Relaxed structures from a DFT study of the aqueous cleavage of the Ge-Si bond of Ge(SiH3)(OH)2-SiH3 (a cluster model of SiGe) by HF2⁻; 3 further explicit waters

They can include metastable forms and fragments. Learned potentials proposed many of the starting structures.

The reactants' complex (2 F, 1 Ge, 15 H, 5 O and 2 Si atoms, charge -1, singlet), relaxed in B3LYP-D4 in a continuum of water:
25
pbc="F F F"
O -1.448 -0.536 -0.266
Ge -0.505 0.931 -0.831
O 1.197 0.686 -0.209
Si -1.385 2.768 0.438
Si -0.444 0.912 -3.238
F 1.995 -1.782 -0.962
F -0.095 -2.691 -1.26
O 2.583 -2.186 1.687
O -1.468 -0.794 2.454
O 1.178 0.13 2.509
H -1.07 -1.362 -0.647
H 1.572 -0.165 -0.542
H -1.299 2.444 1.882
H -2.799 2.99 0.048
H -0.586 3.982 0.14
H 0.206 -0.343 -3.693
H 0.335 2.082 -3.714
H -1.829 0.983 -3.766
H 0.897 -2.281 -1.132
H 2.12 -1.412 2.077
H 2.416 -2.09 0.725
H -1.506 -0.751 1.464
H -1.54 -1.736 2.667
H 0.256 -0.201 2.601
H 1.218 0.421 1.567

The products' complex (2 F, 1 Ge, 15 H, 5 O and 2 Si atoms, charge -1, singlet), relaxed in B3LYP-D4 in a continuum of water:
25
pbc="F F F"
O 0.761 0.898 -0.265
Ge -0.735 0.985 0.77
O -2.163 1.702 -0.107
Si -0.792 0.262 3.044
Si 2.682 -1.4 1.029
F -1.261 -0.703 0.041
F -0.216 2.751 1.33
O -0.301 -2.37 -1.815
O -2.014 1.313 -2.893
O 0.545 0.1 -2.88
H 1.306 1.683 -0.099
H -2.189 2.656 0.07
H -1.171 -1.167 3.157
H -1.778 1.101 3.769
H 0.556 0.473 3.626
H 2.751 -1.496 -0.447
H 3.129 -0.063 1.485
H 1.302 -1.664 1.498
H -0.691 -1.804 -1.108
H -1.058 -2.797 -2.241
H 3.582 -2.427 1.617
H -1.13 0.891 -2.978
H -2.106 1.461 -1.926
H 0.696 0.447 -1.968
H 0.294 -0.833 -2.709

An intermediate (2 F, 1 Ge, 15 H, 5 O and 2 Si atoms, charge -1, singlet), relaxed in B3LYP-D4 in a continuum of water:
25
pbc="F F F"
O -1.32 -0.188 -2.064
Ge -0.056 -0.245 -0.567
O -1.272 -1.089 0.514
Si 0.105 2.115 -0.222
Si 1.602 -1.704 -1.482
F 1.344 -0.256 1.136
F -3.312 1.078 -1.926
O -3.414 0.66 0.826
O 0.145 -1.71 2.921
O 3.749 0.833 1.062
H -1.537 -1.065 -2.419
H -0.881 -1.354 1.374
H 1.513 2.529 -0.446
H -0.772 2.876 -1.149
H -0.28 2.422 1.178
H 2.868 -0.949 -1.653
H 1.821 -2.834 -0.545
H 1.182 -2.243 -2.803
H -2.403 0.494 -1.997
H -2.674 0.01 0.811
H -3.504 0.905 -0.116
H 0.734 -1.124 2.38
H -0.151 -1.159 3.661
H 3.667 1.571 0.441
H 2.846 0.429 1.083

An intermediate (2 F, 1 Ge, 15 H, 5 O and 2 Si atoms, charge -1, singlet), relaxed in B3LYP-D4 in a continuum of water:
25
pbc="F F F"
O 0.028 0.479 1.71
Ge -0.96 1.544 0.655
O -0.018 1.974 -0.809
Si -3.181 0.842 0.126
Si -1.087 -2.397 0.579
F -0.927 3.052 1.621
F 2.543 2.599 -0.179
O 0.469 -0.46 -2.158
O 2.641 0.58 1.047
O 2.76 -1.26 -0.884
H -0.272 -0.473 1.502
H 0.901 2.277 -0.606
H -3.075 -0.14 -0.974
H -3.751 0.246 1.353
H -3.944 2.04 -0.296
H -1.092 -2.437 -0.952
H -2.473 -3 0.772
H -0.279 -3.673 0.788
H 2.734 -0.151 0.369
H 0.291 0.415 -1.745
H -0.178 -1.061 -1.743
H 1.703 0.501 1.374
H 2.633 1.676 0.39
H 1.939 -1.014 -1.385
H 2.595 -2.158 -0.557

An intermediate (2 F, 1 Ge, 15 H, 5 O and 2 Si atoms, charge -1, singlet), relaxed in B3LYP-D4 in a continuum of water:
25
pbc="F F F"
O -1.043 -0.522 0.293
Ge 0.305 -0.649 -1.721
O 0.692 -2.322 -1.087
Si -1.882 -0.464 -2.682
Si 1.713 1.083 -0.837
F 1.318 -0.917 -3.27
F 0.301 -0.945 2.456
O -1.671 2.083 1
O -0.051 1.512 3.13
O 2.367 -1.967 1.188
H -1.347 0.404 0.446
H -0.049 -2.668 -0.564
H -1.791 -0.341 -4.159
H -2.658 -1.68 -2.334
H -2.559 0.735 -2.128
H 1.372 2.337 -1.557
H 1.527 1.285 0.616
H 3.126 0.73 -1.127
H -0.516 -0.738 1.118
H -1.092 1.985 1.8
H -1.224 2.738 0.443
H -0.499 1.526 3.988
H 0.105 0.541 2.925
H 1.925 -2.177 0.34
H 1.631 -1.569 1.723
